Relaxed structures: Cs3ReO5

In Cs3ReO5, one O atom in 20 (site 3 of 3) was replaced by N or S. All runs used one cell of 36 atoms, in which the atoms and the lattice relaxed.

N substituting for O (site 3 of 3) in Cs3ReO5 (Cmcm), 1 in 20, spin-polarized, relaxed in HSE06 (doubtful: the cells may differ in a second way, such as a distortion that only some of them made, so their differences needn't come from the stated change):
36
Lattice="0.0432 8.9344 0 -9.7185 -0.0477 0 4.8376 -4.4433 9.2676" pbc="T T T"
O -4.771 2.241 0.518
O 0.054 7.547 0.75
O -4.907 0.251 2.317
Re -4.962 2.033 2.317
Cs 0.007 1.965 2.317
O -6.611 2.758 2.317
N -3.319 2.914 2.317
O 0.028 4.904 2.317
Cs -4.799 6.202 2.317
O -7.835 6.658 2.317
O -1.791 6.747 2.317
Re 0.045 6.691 2.317
O 0.011 -1.387 3.884
O -4.771 2.241 4.116
Cs -2.624 0.031 4.65
Cs -7.115 -0.029 4.697
Cs -2.216 4.542 4.716
Cs 2.304 4.523 4.688
O 0.005 1.537 5.325
O -4.821 5.74 5.449
O -3.027 -2.26 6.934
O 3.021 -2.19 6.917
Cs -0.003 -1.844 6.917
O -4.851 -0.436 6.877
Re 0.018 2.273 6.946
Re -4.863 -2.218 6.955
O 1.853 2.231 6.967
O -1.817 2.253 6.985
Cs -4.841 2.599 6.985
O 0.03 4.055 7.024
O 0.016 1.296 8.453
O -4.876 -2.954 8.577
Cs -2.577 0.032 9.213
Cs 2.622 0.099 9.186
Cs -2.234 4.462 9.204
Cs 2.214 -4.413 9.252

N substituting for O (site 3 of 3) in Cs3ReO5 (Cmcm), 1 in 20, spin-polarized, relaxed in PBEsol (doubtful: the cells may differ in a second way, such as a distortion that only some of them made, so their differences needn't come from the stated change):
36
Lattice="0.032 8.6793 0 -9.5817 -0.0347 0 4.7749 -4.3223 9.1665" pbc="T T T"
O -4.707 2.225 0.472
O 0.04 7.37 0.711
O -4.832 0.202 2.292
Cs 0.004 1.828 2.292
Re -4.876 1.995 2.292
O -6.539 2.73 2.292
N -3.216 2.82 2.292
O 0.021 4.714 2.292
Cs -4.748 5.953 2.292
O -7.693 6.511 2.292
Re 0.034 6.512 2.292
O -1.819 6.576 2.292
O 0.009 -1.309 3.872
O -4.707 2.225 4.111
Cs -6.993 -0.016 4.639
Cs -2.608 0.029 4.595
Cs 2.239 4.393 4.646
Cs -2.173 4.407 4.663
O 0.001 1.457 5.242
O -4.761 5.559 5.341
O 2.937 -2.162 6.839
Cs -0.005 -1.717 6.822
O -4.782 -0.367 6.8
Re -4.793 -2.159 6.872
O -2.941 -2.218 6.858
O 1.866 2.139 6.891
O -1.838 2.16 6.91
Re 0.014 2.198 6.878
Cs -4.78 2.606 6.927
O 0.025 3.99 6.95
O 0.014 1.237 8.409
O -4.806 -2.9 8.507
Cs -2.567 0.036 9.103
Cs 2.602 0.085 9.087
Cs -2.186 4.341 9.111
Cs 2.167 -4.293 9.155

N substituting for O (site 3 of 3) in Cs3ReO5 (Cmcm), 1 in 20, spin-polarized, relaxed in r2SCAN (doubtful: the cells may differ in a second way, such as a distortion that only some of them made, so their differences needn't come from the stated change):
36
Lattice="0.0314 8.7413 0 -9.6834 -0.034 0 4.826 -4.3536 9.2793" pbc="T T T"
O -4.761 2.247 0.509
O 0.039 7.394 0.735
O -4.902 0.221 2.32
Cs 0.014 1.818 2.32
Re -4.937 2.009 2.32
O -6.598 2.742 2.32
N -3.258 2.83 2.32
O 0.023 4.756 2.32
Cs -4.802 5.989 2.32
Re 0.033 6.548 2.32
O -7.799 6.563 2.32
O -1.817 6.622 2.32
O 0.007 -1.347 3.905
O -4.761 2.247 4.131
Cs -2.642 0.024 4.649
Cs -7.059 -0.023 4.692
Cs -2.183 4.444 4.721
Cs 2.252 4.423 4.703
O 0.006 1.473 5.327
O -4.812 5.634 5.421
O -2.994 -2.228 6.949
O 2.992 -2.181 6.935
Cs -0.002 -1.721 6.917
O -4.835 -0.38 6.898
Re -4.843 -2.168 6.961
O -1.834 2.173 6.983
Re 0.015 2.22 6.958
O 1.864 2.16 6.97
Cs -4.828 2.633 7.002
O 0.022 4.008 7.021
O 0.014 1.281 8.498
O -4.852 -2.914 8.592
Cs -2.605 0.036 9.216
Cs 2.643 0.09 9.198
Cs -2.201 4.364 9.227
Cs 2.184 -4.33 9.27

S substituting for O (site 3 of 3) in Cs3ReO5 (Cmcm), 1 in 20, relaxed in HSE06 (doubtful: the cells may differ in a second way, such as a distortion that only some of them made, so their differences needn't come from the stated change):
36
Lattice="0.1403 8.9665 0 -9.886 -0.1592 0 4.8728 -4.4036 9.3326" pbc="T T T"
O -5.13 2.06 0.561
O 0.153 7.467 0.719
O -5.417 0.111 2.333
Re -5.326 1.862 2.333
Cs 0.122 1.917 2.333
O -6.891 2.696 2.333
S -3.134 2.761 2.333
O 0.067 4.906 2.333
Cs -4.738 6.139 2.333
O -7.922 6.551 2.333
Re 0.13 6.679 2.333
O -1.704 6.852 2.333
O 0.012 -1.5 3.947
O -5.13 2.06 4.105
Cs -2.581 0.079 4.703
Cs -7.29 -0.188 4.805
Cs 2.395 4.629 4.755
Cs -2.013 4.77 4.874
O 0.075 1.529 5.401
O -4.778 5.694 5.51
O -4.932 -0.481 6.907
Cs -4.83 2.603 6.922
Re -4.926 -2.268 6.995
O -3.09 -2.254 6.987
O 3.119 -2.122 6.961
O -1.754 2.282 7.038
Re 0.087 2.295 7.004
O 1.923 2.309 7.012
Cs 0.043 -1.8 7.077
O 0.082 4.082 7.092
O 0.095 1.29 8.489
O -4.938 -3.034 8.598
Cs 2.86 0.366 9.125
Cs -2.618 0.067 9.244
Cs -2.277 4.375 9.194
Cs 2.292 -4.325 9.295

S substituting for O (site 3 of 3) in Cs3ReO5 (Cmcm), 1 in 20, relaxed in r2SCAN (doubtful: the cells may differ in a second way, such as a distortion that only some of them made, so their differences needn't come from the stated change):
36
Lattice="0.1269 8.7933 0 -9.8453 -0.142 0 4.8592 -4.3257 9.334" pbc="T T T"
O -5.121 2.099 0.55
O 0.133 7.31 0.695
O -5.338 0.1 2.333
Cs 0.129 1.75 2.333
Re -5.288 1.86 2.333
O -6.895 2.643 2.333
S -3.08 2.716 2.333
O 0.087 4.766 2.333
Cs -4.747 5.968 2.333
O -7.876 6.503 2.333
Re 0.122 6.545 2.333
O -1.723 6.728 2.333
O 0.006 -1.483 3.972
O -5.121 2.099 4.117
Cs -2.618 0.068 4.713
Cs -7.234 -0.175 4.788
Cs 2.348 4.523 4.76
Cs -1.984 4.691 4.878
O 0.062 1.461 5.396
O -4.767 5.598 5.482
O -4.908 -0.427 6.914
Cs -4.815 2.629 6.944
Re -4.906 -2.222 6.998
O -3.056 -2.219 7.013
O 3.085 -2.103 6.973
O -1.774 2.222 7.028
Re 0.08 2.246 7.003
O 1.93 2.249 6.988
Cs 0.044 -1.697 7.057
O 0.078 4.041 7.087
O 0.092 1.273 8.519
O -4.924 -3.007 8.605
Cs 2.876 0.366 9.123
Cs -2.638 0.056 9.241
Cs -2.248 4.293 9.212
Cs 2.241 -4.258 9.288
